Relaxed structures: P3121 AlPO4(0001) on P63/mmc MoSe2(0001)

4 cells of AlPO4(0001) on 9 of MoSe2(0001), with [1-210] along [11-20]; the film is strained by +1.5% and +1.5% in the plane and −0.9% along its normal. The learned potential PET-MAD placed the film on the substrate, for up to three pairs of terminations. DFT then relaxed up to 6 Å on each side of the interface, with the rest of the substrate held and the rest of the film rigid, and the same atoms of each slab alone.

The interface (24 Al, 36 Mo, 96 O, 24 P and 72 Se atoms), relaxed in r2SCAN+rVV10:
252
Lattice="9.9299 0 0 -4.9649 8.5995 0 0 0 60.48" pbc="T T F"
Se 1.66 0.955 7.061
Se 4.97 0.955 7.061
Se 8.28 0.955 7.061
Se 0.005 3.822 7.061
Se 3.315 3.822 7.061
Se 6.625 3.822 7.061
Se -1.65 6.688 7.061
Se 1.66 6.688 7.061
Se 4.97 6.688 7.061
Mo 0.003 1.91 8.716
Mo 3.313 1.91 8.716
Mo 6.623 1.91 8.716
Mo -1.652 4.777 8.716
Mo 1.658 4.777 8.716
Mo 4.968 4.777 8.716
Mo -3.307 7.643 8.716
Mo 0.003 7.643 8.716
Mo 3.313 7.643 8.716
Se 1.657 0.954 10.365
Se 4.967 0.954 10.365
Se 8.277 0.954 10.365
Se 0.002 3.82 10.365
Se 3.312 3.82 10.365
Se 6.622 3.82 10.365
Se -1.653 6.687 10.365
Se 1.657 6.687 10.365
Se 4.967 6.687 10.365
Se 0 1.911 13.65
Se 3.31 1.911 13.65
Se 6.62 1.911 13.65
Se -1.655 4.777 13.65
Se 1.655 4.777 13.65
Se 4.965 4.777 13.65
Se -3.31 7.644 13.65
Se 0 7.644 13.65
Se 3.31 7.644 13.65
Mo 1.655 0.956 15.309
Mo 4.965 0.956 15.309
Mo 8.275 0.956 15.309
Mo 0 3.822 15.309
Mo 3.31 3.822 15.309
Mo 6.62 3.822 15.309
Mo -1.655 6.689 15.309
Mo 1.655 6.689 15.309
Mo 4.965 6.689 15.309
Se 0 1.911 16.968
Se 3.31 1.911 16.968
Se 6.62 1.911 16.968
Se -1.655 4.777 16.968
Se 1.655 4.777 16.968
Se 4.965 4.777 16.968
Se -3.31 7.644 16.968
Se 0 7.644 16.968
Se 3.31 7.644 16.968
Se 1.655 0.956 20.212
Se 4.965 0.956 20.212
Se 8.275 0.956 20.212
Se 0 3.822 20.212
Se 3.31 3.822 20.212
Se 6.62 3.822 20.212
Se -1.655 6.689 20.212
Se 1.655 6.689 20.212
Se 4.965 6.689 20.212
Mo 0 1.911 21.872
Mo 3.31 1.911 21.872
Mo 6.62 1.911 21.872
Mo -1.655 4.777 21.872
Mo 1.655 4.777 21.872
Mo 4.965 4.777 21.872
Mo -3.31 7.644 21.872
Mo 0 7.644 21.872
Mo 3.31 7.644 21.872
Se 1.655 0.956 23.531
Se 4.965 0.956 23.531
Se 8.275 0.956 23.531
Se 0 3.822 23.531
Se 3.31 3.822 23.531
Se 6.62 3.822 23.531
Se -1.655 6.689 23.531
Se 1.655 6.689 23.531
Se 4.965 6.689 23.531
Se -0.01 1.873 26.824
Se 3.274 1.875 26.79
Se 6.608 1.899 26.785
Se 1.631 4.706 26.805
Se 4.955 4.733 26.817
Se -3.319 7.599 26.812
Se -0.03 7.592 26.769
Se 3.305 7.6 26.783
Se -1.658 4.73 26.851
Mo 4.948 0.915 28.41
Mo 8.244 0.913 28.442
Mo 1.634 6.641 28.418
Mo 1.644 0.903 28.475
Mo 0 3.767 28.504
Mo 3.295 3.775 28.469
Mo 6.597 3.784 28.489
Mo 4.952 6.646 28.463
Mo -1.661 6.661 28.477
Se -0.032 1.819 30.139
Se 3.322 1.85 30.106
Se 6.568 1.85 30.087
Se 4.935 4.742 30.137
Se 1.657 4.758 30.121
Se -3.325 7.599 30.129
Se 0.019 7.629 30.077
Se 3.262 7.595 30.081
Se -1.651 4.75 30.154
O 1.849 2.765 32.458
O -1.304 6.878 32.595
O 7.864 2.065 32.839
O 4.629 7.724 32.833
Al -1.461 5.118 32.953
O 6.87 4.231 33.098
Al 8.983 0.809 33.158
O -0.076 4.1 33.417
P 1.087 3.084 33.67
P 7.019 2.883 33.845
P -1.506 7.456 34.041
O 0.329 1.671 34.176
O 3.325 5.859 34.211
P 3.932 7.252 34.165
O -2.689 8.335 34.229
O 2.904 8.418 34.235
O 5.781 2.088 34.264
O -1.685 5.97 34.645
O -0.19 8.021 34.6
O 1.93 3.522 34.898
O 7.777 3.209 35.145
O 4.943 7.419 35.299
Al 5.546 0.754 35.492
Al 0.713 0.422 35.569
Al 2.976 4.791 35.602
Al -1.843 4.749 35.909
O 4.492 4.672 36.521
O 6.88 0.477 36.602
O -0.281 4.682 36.554
O 1.977 0.412 36.695
O -0.604 1.1 36.672
O 4.335 1.226 36.678
O -3.081 5.455 36.823
O 2.01 5.562 36.835
P 3.089 0.998 37.523
P 8.038 0.976 37.48
P 0.682 5.316 37.542
P 5.506 5.274 37.516
O 2.656 2.356 38.057
O 7.621 2.356 38.057
O 0.174 6.655 38.057
O 5.139 6.655 38.057
O 3.261 0.021 38.684
O 8.226 0.021 38.684
O 0.779 4.321 38.684
O 5.743 4.321 38.684
Al 1.716 3.028 39.359
Al 6.681 3.028 39.359
Al -0.766 7.328 39.359
Al 4.199 7.328 39.359
O 0.715 1.771 40.028
O 5.68 1.771 40.028
O -1.768 6.071 40.028
O 3.197 6.071 40.028
O 2.76 3.677 40.6
O 7.725 3.677 40.6
O 0.277 7.977 40.6
O 5.242 7.977 40.6
P 0.754 0.723 41.141
P 5.719 0.723 41.141
P -1.728 5.023 41.141
P 3.237 5.023 41.141
O 2.182 0.553 41.651
O 7.147 0.553 41.651
O -0.301 4.853 41.651
O 4.664 4.853 41.651
O -0.141 1.202 42.282
O 4.824 1.202 42.282
O -2.623 5.501 42.282
O 2.342 5.501 42.282
Al 3.234 1.034 42.952
Al 8.199 1.034 42.952
Al 0.752 5.334 42.952
Al 5.717 5.334 42.952
O 2.644 2.53 43.62
O 7.609 2.53 43.62
O 0.162 6.83 43.62
O 5.127 6.83 43.62
O 0.791 4.107 44.194
O 5.756 4.107 44.194
O -1.691 8.406 44.194
O 3.274 8.406 44.194
P 1.719 3.021 44.734
P 6.684 3.021 44.734
P -0.763 7.321 44.734
P 4.202 7.321 44.734
O 0.859 1.87 45.244
O 5.824 1.87 45.244
O -1.624 6.17 45.244
O 3.341 6.17 45.244
O 2.582 3.557 45.874
O 7.547 3.557 45.874
O 0.1 7.857 45.874
O 5.064 7.857 45.874
Al 0.747 0.719 46.545
Al 5.712 0.719 46.545
Al -1.735 5.018 46.545
Al 3.23 5.018 46.545
O 2.337 0.479 47.213
O 7.302 0.479 47.213
O -0.146 4.779 47.213
O 4.819 4.779 47.213
O -0.336 1.299 47.785
O 4.629 1.299 47.785
O -2.818 5.599 47.785
O 2.146 5.599 47.785
P 3.241 0.972 48.346
P 8.206 0.985 48.34
P 0.759 5.285 48.34
P 5.723 5.272 48.346
O 7.626 2.253 48.943
O 0.179 6.553 48.943
O 2.69 2.245 48.995
O 5.172 6.545 48.995
O 0.84 4.218 49.423
O 5.783 4.184 49.407
O -1.664 8.483 49.407
O 3.322 8.518 49.423
Al 1.709 2.999 50.242
Al 6.698 2.956 50.228
Al -0.749 7.256 50.228
Al 4.192 7.299 50.242
O 0.619 1.802 50.943
O 5.43 1.847 50.887
O -2.018 6.146 50.887
O 3.102 6.102 50.943
O 3.131 3.542 51.389
O 7.751 3.676 51.402
O -4.316 7.842 51.389
O 0.303 7.976 51.402
O 2.612 0.828 51.941
O 5.095 5.128 51.941
P 5.965 0.627 51.961
O 7.423 0.614 52.033
P 1.044 0.783 52.03
Al 3.916 1.998 52.008
P -1.482 4.927 51.961
O -0.025 4.914 52.033
P 3.527 5.083 52.03
Al -3.531 6.297 52.008
O 5.074 1.207 53.104
O -2.374 5.507 53.104
O 0.479 0.827 53.366
O 2.961 5.126 53.366

The strained slab of P3121 AlPO4(0001) alone (24 Al, 96 O and 24 P atoms), relaxed in r2SCAN+rVV10:
144
Lattice="9.9299 0 0 -4.9649 8.5995 0 0 0 34.56" pbc="T T F"
O 1.676 2.666 6.801
O -1.38 6.849 7.006
O 7.73 2.05 7.196
O 4.393 7.745 7.199
O 6.851 4.271 7.456
Al -1.497 5.148 7.524
Al 8.818 0.812 7.641
O -0.137 4.1 7.83
P 1.001 3.037 8.039
P 6.937 2.915 8.208
P -1.586 7.496 8.425
O 0.196 1.657 8.604
O 3.183 5.856 8.623
P 3.784 7.248 8.561
O -2.787 8.346 8.613
O 5.694 2.159 8.678
O 2.767 8.421 8.724
O -0.274 8.091 8.948
O -1.732 6.027 9.125
O 1.871 3.472 9.255
O 7.722 3.242 9.498
O 4.855 7.399 9.645
Al 5.457 0.791 9.884
Al 0.616 0.397 9.963
Al 2.869 4.757 9.992
Al -1.935 4.75 10.34
O 4.381 4.65 10.931
O 6.753 0.477 11.031
O -0.376 4.643 10.974
O 1.871 0.384 11.104
O 9.216 1.059 11.075
O 4.224 1.209 11.075
O 6.734 5.43 11.226
O 1.908 5.529 11.233
P 2.986 0.974 11.928
P 7.934 0.952 11.89
P 5.395 5.247 11.925
P 0.586 5.292 11.953
O 2.558 2.333 12.467
O 7.523 2.333 12.467
O 0.076 6.632 12.467
O 5.04 6.632 12.467
O 0.68 4.298 13.094
O 5.645 4.298 13.094
O -1.802 8.598 13.094
O 3.163 8.598 13.094
Al 1.618 3.005 13.769
Al 6.583 3.005 13.769
Al -0.864 7.305 13.769
Al 4.101 7.305 13.769
O 0.617 1.748 14.437
O 5.582 1.748 14.437
O -1.866 6.048 14.437
O 3.099 6.048 14.437
O 2.662 3.654 15.01
O 7.627 3.654 15.01
O 0.179 7.954 15.01
O 5.144 7.954 15.01
P 0.656 0.7 15.55
P 5.621 0.7 15.55
P -1.827 5 15.55
P 3.138 5 15.55
O 2.084 0.53 16.061
O 7.049 0.53 16.061
O -0.399 4.83 16.061
O 4.566 4.83 16.061
O -0.239 1.178 16.691
O 4.726 1.178 16.691
O -2.721 5.478 16.691
O 2.244 5.478 16.691
Al 3.136 1.011 17.362
Al 8.101 1.011 17.362
Al 0.653 5.311 17.362
Al 5.618 5.311 17.362
O 2.546 2.507 18.029
O 7.511 2.507 18.029
O 0.063 6.806 18.029
O 5.028 6.806 18.029
O 0.693 4.083 18.604
O 5.658 4.083 18.604
O -1.789 8.383 18.604
O 3.176 8.383 18.604
P 1.621 2.998 19.143
P 6.586 2.998 19.143
P -0.861 7.297 19.143
P 4.103 7.297 19.143
O 0.761 1.847 19.654
O 5.725 1.847 19.654
O -1.722 6.146 19.654
O 3.243 6.146 19.654
O 2.484 3.534 20.283
O 7.449 3.534 20.283
O 0.001 7.834 20.283
O 4.966 7.834 20.283
Al 0.649 0.696 20.954
Al 5.614 0.696 20.954
Al -1.833 4.995 20.954
Al 3.132 4.995 20.954
O 2.239 0.456 21.622
O 7.204 0.456 21.622
O -0.244 4.755 21.622
O 4.721 4.755 21.622
O -0.434 1.276 22.195
O 4.531 1.276 22.195
O -2.917 5.575 22.195
O 2.048 5.575 22.195
P 8.108 0.962 22.749
P 0.661 5.261 22.749
P 3.143 0.949 22.756
P 5.625 5.249 22.756
O 2.592 2.222 23.405
O 7.528 2.23 23.353
O 0.08 6.53 23.353
O 5.074 6.522 23.405
O 0.742 4.195 23.832
O 5.685 4.161 23.816
O -1.763 8.46 23.816
O 3.224 8.495 23.832
Al 6.6 2.933 24.638
Al -0.847 7.233 24.638
Al 1.611 2.976 24.651
Al 4.093 7.276 24.651
O 5.331 1.824 25.296
O -2.116 6.123 25.296
O 0.521 1.779 25.353
O 3.003 6.079 25.353
O 3.033 3.519 25.799
O 7.652 3.653 25.812
O -4.414 7.819 25.799
O 0.205 7.953 25.812
P 5.867 0.604 26.37
O 7.324 0.591 26.442
P 0.946 0.76 26.44
O 2.514 0.805 26.351
Al 3.818 1.974 26.417
P -1.58 4.903 26.37
O -0.123 4.891 26.442
P 3.428 5.06 26.44
O 4.997 5.105 26.351
Al 6.301 6.274 26.417
O 4.975 1.184 27.514
O -2.472 5.484 27.514
O 0.38 0.803 27.775
O 2.863 5.103 27.775
